Relaxed structures: Im-3m Na(110) on Fd-3m MgCu2(110)

8 cells of Na(110) on 3 of MgCu2(110), with [001] along [1-1-2]; the film is strained by +1.6% and +1.6% in the plane and −1.1% along its normal. The learned potential PET-MAD placed the film on the substrate, for up to three pairs of terminations. DFT then relaxed up to 6 Å on each side of the interface, with the rest of the substrate held and the rest of the film rigid, and the same atoms of each slab alone.

The interface (Cu60Mg30Na32), relaxed in r2SCAN+rVV10:
122
Lattice="4.9071 6.9397 0 -9.8142 6.9397 0 0 0 34.56" pbc="T T F"
Mg -2.456 3.375 6.614
Mg -4.91 5.298 6.612
Mg -0.003 5.298 6.612
Mg -7.363 10.315 6.614
Mg -2.456 10.315 6.614
Mg -4.91 12.238 6.612
Cu -1.226 0.869 6.692
Cu -8.587 7.808 6.691
Cu -6.133 7.809 6.692
Cu -3.679 7.808 6.691
Cu -1.226 7.809 6.692
Cu 1.228 7.808 6.691
Cu -0.001 2.699 7.619
Cu -7.362 5.976 7.617
Cu -2.455 5.976 7.617
Cu 2.452 5.976 7.617
Cu -4.908 9.639 7.619
Cu -0.001 9.639 7.619
Cu -6.136 4.338 8.95
Cu -1.228 4.338 8.95
Cu -6.136 11.277 8.95
Mg 0 0.021 9.005
Cu -3.682 4.339 8.952
Cu 1.225 4.339 8.952
Mg -4.907 6.961 9.005
Mg 0 6.961 9.005
Mg -7.36 8.651 9.008
Mg -2.453 8.651 9.008
Mg 2.454 8.651 9.008
Cu -3.682 11.278 8.952
Cu -0.001 2.602 10.138
Cu -7.361 6.073 10.138
Cu -2.454 6.073 10.138
Cu 2.453 6.073 10.138
Cu -4.908 9.542 10.138
Cu -0.001 9.542 10.138
Cu -1.227 0.867 11.368
Mg -2.454 3.47 11.368
Mg 2.454 3.47 11.368
Mg -4.907 5.205 11.368
Mg 0 5.205 11.368
Cu -8.587 7.807 11.368
Cu -6.134 7.807 11.368
Cu -3.68 7.807 11.368
Cu -1.227 7.807 11.368
Cu 1.227 7.807 11.368
Mg -2.454 10.41 11.368
Mg -4.907 12.145 11.368
Cu 0 2.601 12.576
Cu -7.361 6.072 12.572
Cu -2.455 6.071 12.577
Cu 2.458 6.07 12.58
Cu -4.907 9.545 12.58
Cu 0.002 9.544 12.574
Mg -2.451 1.743 13.809
Cu -6.131 4.34 13.796
Cu -3.68 4.335 13.792
Cu -1.229 4.334 13.798
Cu 1.228 4.334 13.789
Mg -4.904 6.937 13.801
Mg 0.006 6.938 13.781
Mg -7.364 8.689 13.797
Mg -2.456 8.676 13.792
Cu -6.131 11.277 13.812
Cu -3.678 11.282 13.791
Mg -4.906 13.859 13.815
Cu -0.011 2.574 14.982
Cu -7.352 6.101 14.974
Cu -2.465 6.087 14.985
Cu 2.459 6.091 14.989
Cu -4.888 9.529 14.989
Cu 0.002 9.522 14.98
Mg -0.013 5.251 16.209
Cu -8.582 7.812 16.238
Cu -1.226 7.79 16.235
Mg -2.433 10.367 16.232
Mg -2.459 3.407 16.31
Mg -4.903 5.256 16.272
Cu -6.122 7.843 16.253
Cu -3.668 7.807 16.313
Cu 1.216 7.801 16.26
Cu 3.676 7.786 16.316
Mg -7.36 10.336 16.299
Mg -4.903 12.225 16.366
Cu -0.025 2.729 17.321
Cu -2.458 5.914 17.338
Cu 2.388 5.903 17.33
Cu -7.299 5.984 17.313
Cu -4.838 9.717 17.334
Cu -0.026 9.655 17.331
Na -5.235 7.467 19.04
Na 2.227 8.212 19.027
Na -9.008 7.576 19.121
Na -1.608 7.972 19.125
Na -0.233 4.742 19.335
Na -3.946 4.422 19.434
Na -6.481 11.063 19.417
Na -2.84 11.052 19.381
Na -1.495 2.597 22.266
Na -6.373 6.029 22.282
Na -2.612 6.096 22.311
Na 1.117 6.133 22.294
Na -7.734 9.442 22.336
Na -4.074 9.409 22.286
Na -0.312 9.486 22.293
Na -5.112 12.96 22.337
Na -3.914 4.283 25.345
Na -0.234 4.283 25.345
Na -8.821 7.753 25.345
Na -5.141 7.753 25.345
Na -1.461 7.753 25.345
Na 2.22 7.753 25.345
Na -6.368 11.223 25.345
Na -2.687 11.223 25.345
Na -1.46 2.552 28.266
Na -6.367 6.022 28.266
Na -2.687 6.022 28.266
Na 0.993 6.022 28.266
Na -7.594 9.492 28.266
Na -3.914 9.492 28.266
Na -0.234 9.492 28.266
Na -5.141 12.962 28.266

The strained slab of Im-3m Na(110) alone (Na32), relaxed in r2SCAN+rVV10:
32
Lattice="4.9071 6.9397 0 -9.8142 6.9397 0 0 0 22.4" pbc="T T F"
Na -3.902 4.269 6.849
Na -0.232 4.283 6.846
Na -5.121 7.749 6.847
Na -8.805 7.754 6.843
Na -1.449 7.753 6.835
Na 2.235 7.758 6.839
Na -2.684 11.215 6.845
Na -6.363 11.216 6.859
Na -1.465 2.55 9.72
Na -6.352 6.007 9.716
Na -2.673 6.02 9.717
Na 1.006 6.016 9.716
Na -7.591 9.475 9.731
Na -3.913 9.491 9.724
Na -0.235 9.477 9.719
Na -5.132 12.965 9.718
Na -3.899 4.28 12.644
Na -0.219 4.28 12.644
Na -8.807 7.75 12.644
Na -5.126 7.75 12.644
Na -1.446 7.75 12.644
Na 2.234 7.75 12.644
Na -6.353 11.22 12.644
Na -2.673 11.22 12.644
Na -1.446 2.55 15.565
Na -6.353 6.019 15.565
Na -2.672 6.019 15.565
Na 1.008 6.019 15.565
Na -7.58 9.489 15.565
Na -3.899 9.489 15.565
Na -0.219 9.489 15.565
Na -5.126 12.959 15.565

The interface (Cu60Mg30Na32), relaxed in r2SCAN+rVV10:
122
Lattice="4.9071 6.9397 0 -9.8142 6.9397 0 0 0 35.84" pbc="T T F"
Cu -7.363 6.178 6.792
Cu -2.455 6.178 6.792
Cu 2.452 6.178 6.792
Mg -4.909 6.864 7.844
Mg -0.002 6.864 7.844
Mg -4.909 13.804 7.844
Mg -2.455 1.793 7.854
Cu -3.678 4.333 7.927
Cu -1.226 4.334 7.927
Cu 1.229 4.333 7.927
Mg -7.362 8.732 7.854
Mg -2.455 8.732 7.854
Cu -6.133 11.274 7.927
Cu -3.678 11.273 7.927
Cu -1.226 11.274 7.927
Cu -0.001 2.546 8.96
Cu -4.908 9.486 8.96
Cu -0.001 9.486 8.96
Cu -7.361 6.081 9.106
Cu -2.454 6.081 9.106
Cu 2.453 6.081 9.106
Cu -1.223 0.88 10.282
Mg -2.453 3.46 10.298
Mg -4.907 5.184 10.318
Mg 0 5.184 10.318
Cu -8.594 7.818 10.281
Cu -6.13 7.82 10.282
Cu -3.687 7.818 10.281
Cu -1.223 7.82 10.282
Cu 1.22 7.818 10.281
Mg -7.36 10.4 10.298
Mg -2.453 10.4 10.298
Mg -4.907 12.124 10.318
Cu 0 2.612 11.472
Cu -7.362 6.087 11.509
Cu -2.455 6.087 11.509
Cu 2.452 6.087 11.509
Cu -4.907 9.551 11.472
Cu 0 9.551 11.472
Mg 0 0 12.706
Mg -2.454 1.735 12.706
Cu -6.134 4.337 12.706
Cu -3.68 4.337 12.706
Cu -1.227 4.337 12.706
Cu 1.227 4.337 12.706
Mg -4.907 6.94 12.706
Mg 0 6.94 12.706
Mg -7.361 8.675 12.706
Mg -2.454 8.675 12.706
Cu -6.134 11.277 12.706
Cu -3.68 11.277 12.706
Cu -0.008 2.612 13.937
Cu -7.358 6.082 13.917
Cu -2.457 6.078 13.926
Cu 2.45 6.082 13.919
Cu -4.903 9.543 13.945
Cu -0.006 9.557 13.947
Cu -1.228 0.888 15.121
Mg -2.461 3.465 15.142
Mg -4.902 5.219 15.131
Mg -0.012 5.178 15.078
Cu -8.59 7.831 15.127
Cu -6.127 7.823 15.139
Cu -1.224 7.821 15.138
Cu 1.223 7.832 15.136
Mg -7.356 10.399 15.108
Mg -2.445 10.399 15.118
Mg -4.906 12.122 15.085
Cu -3.68 7.815 15.162
Cu -7.362 6.106 16.308
Cu -2.453 6.061 16.322
Cu 2.464 6.103 16.308
Cu -0.02 2.573 16.442
Cu -4.906 9.495 16.46
Cu 0.016 9.529 16.459
Cu 1.229 4.359 17.436
Cu -6.138 4.376 17.476
Mg 0.019 6.837 17.466
Cu -6.144 11.283 17.497
Cu -3.681 11.28 17.484
Mg -4.916 13.81 17.471
Mg -2.475 1.816 17.586
Cu -1.217 4.331 17.587
Cu -3.691 4.367 17.611
Mg -7.396 8.763 17.558
Mg -2.413 8.775 17.586
Mg -4.913 6.888 17.658
Cu -7.479 6.228 18.642
Cu -2.363 6.284 18.646
Cu 2.486 6.241 18.658
Na -4.893 11.467 20.107
Na 0.928 4.374 20.187
Na -0.627 1.095 20.334
Na -5.893 4.478 20.269
Na 0.235 8.01 20.295
Na -2.486 4.115 20.392
Na -3.446 8.014 20.651
Na -6.917 8.104 20.725
Na 2.627 6.162 23.02
Na -8.39 6.128 23.294
Na -1.06 6.159 23.27
Na -4.708 6.135 23.447
Na -2.084 9.703 23.443
Na -3.367 2.652 23.475
Na 0.325 2.732 23.461
Na -5.763 9.76 23.52
Na -0.965 0.994 26.399
Na -5.872 4.464 26.399
Na -2.192 4.464 26.399
Na 1.488 4.464 26.399
Na -7.099 7.934 26.399
Na -3.419 7.934 26.399
Na 0.261 7.934 26.399
Na -4.646 11.404 26.399
Na -3.419 2.733 29.321
Na 0.262 2.733 29.321
Na -8.326 6.203 29.321
Na -4.646 6.203 29.321
Na -0.965 6.203 29.321
Na 2.715 6.203 29.321
Na -5.872 9.673 29.321
Na -2.192 9.673 29.321

The interface (Cu60Mg30Na32), relaxed in r2SCAN+rVV10:
122
Lattice="4.9071 6.9397 0 -9.8142 6.9397 0 0 0 35.84" pbc="T T F"
Cu 0.002 2.476 6.967
Cu -7.367 6.202 6.968
Cu -2.459 6.202 6.968
Cu 2.448 6.202 6.968
Cu -4.905 9.416 6.967
Cu 0.002 9.416 6.967
Mg -2.455 1.786 8.025
Mg -4.909 6.888 8.023
Mg -0.002 6.888 8.023
Mg -7.362 8.726 8.025
Mg -2.455 8.726 8.025
Mg -4.909 13.828 8.023
Cu -3.681 4.339 8.07
Cu -1.229 4.337 8.067
Cu 1.226 4.339 8.07
Cu -6.136 11.277 8.067
Cu -3.681 11.279 8.07
Cu -1.229 11.277 8.067
Cu -0.001 2.605 9.293
Cu -7.36 6.072 9.294
Cu -2.453 6.072 9.294
Cu 2.454 6.072 9.294
Cu -4.908 9.545 9.293
Cu -0.001 9.545 9.293
Cu -1.227 0.869 10.506
Mg -2.455 3.47 10.514
Mg 2.453 3.47 10.514
Mg -4.908 5.202 10.515
Mg -0.001 5.202 10.515
Cu -8.588 7.807 10.504
Cu -6.134 7.809 10.506
Cu -3.681 7.807 10.504
Cu -1.227 7.809 10.506
Cu 1.226 7.807 10.504
Mg -2.455 10.41 10.514
Mg -4.908 12.142 10.515
Cu 0 2.599 11.72
Cu -7.362 6.076 11.72
Cu -2.455 6.076 11.72
Cu 2.452 6.076 11.72
Cu -4.908 9.539 11.72
Cu 0 9.539 11.72
Mg 0 0 12.93
Mg -2.454 1.735 12.93
Cu -6.134 4.337 12.93
Cu -3.68 4.337 12.93
Cu -1.227 4.337 12.93
Cu 1.227 4.337 12.93
Mg -4.907 6.94 12.93
Mg 0 6.94 12.93
Mg -7.361 8.675 12.93
Mg -2.454 8.675 12.93
Cu -6.134 11.277 12.93
Cu -3.68 11.277 12.93
Cu -0.005 2.606 14.181
Cu 2.46 6.043 14.186
Cu -7.355 6.069 14.181
Cu -2.459 6.063 14.172
Cu -4.912 9.571 14.186
Cu 0.006 9.551 14.172
Mg -2.455 3.484 15.296
Mg 2.46 3.488 15.336
Mg -4.904 5.19 15.296
Mg 0.009 5.165 15.293
Cu -6.131 7.83 15.349
Cu -3.681 7.831 15.334
Cu -1.226 7.807 15.31
Cu 1.229 7.783 15.334
Cu 3.678 7.784 15.349
Mg -2.461 10.449 15.293
Mg -4.913 12.126 15.337
Cu -8.587 7.807 15.354
Cu -0.014 2.519 16.693
Cu -2.461 6.147 16.658
Cu 2.442 6.09 16.709
Cu -7.345 6.155 16.694
Cu -4.893 9.524 16.709
Cu 0.01 9.467 16.658
Mg -2.504 1.775 17.63
Cu -1.232 4.344 17.63
Mg -4.855 6.899 17.628
Mg -0.048 6.859 17.601
Mg -2.402 8.754 17.599
Cu -1.219 11.27 17.63
Cu -3.679 4.337 17.65
Cu 1.22 4.283 17.749
Mg -7.348 8.719 17.665
Cu -3.671 11.33 17.75
Mg -4.917 13.835 17.665
Cu -6.133 11.277 17.852
Na -2.448 5.956 19.875
Na -0.002 9.657 19.875
Na -0.643 2.715 19.966
Na -6.709 5.961 19.967
Na 1.743 6.14 19.995
Na -4.194 9.463 19.992
Na -7.32 9.843 20.563
Na -4.938 12.685 20.551
Na -1.176 7.773 22.982
Na -3.635 4.307 23.098
Na -4.895 7.695 23.064
Na 2.537 7.864 23.073
Na -2.427 11.149 23.142
Na 0.063 4.399 23.162
Na -8.54 7.772 23.243
Na -6.085 11.246 23.465
Na -1.156 2.555 26.208
Na -6.063 6.025 26.208
Na -2.383 6.025 26.208
Na 1.297 6.025 26.208
Na -7.29 9.495 26.208
Na -3.61 9.495 26.208
Na 0.071 9.495 26.208
Na -4.837 12.965 26.208
Na -3.61 4.294 29.129
Na 0.071 4.294 29.129
Na -8.517 7.764 29.129
Na -4.836 7.764 29.129
Na -1.156 7.764 29.129
Na 2.524 7.764 29.129
Na -6.063 11.234 29.129
Na -2.383 11.234 29.129
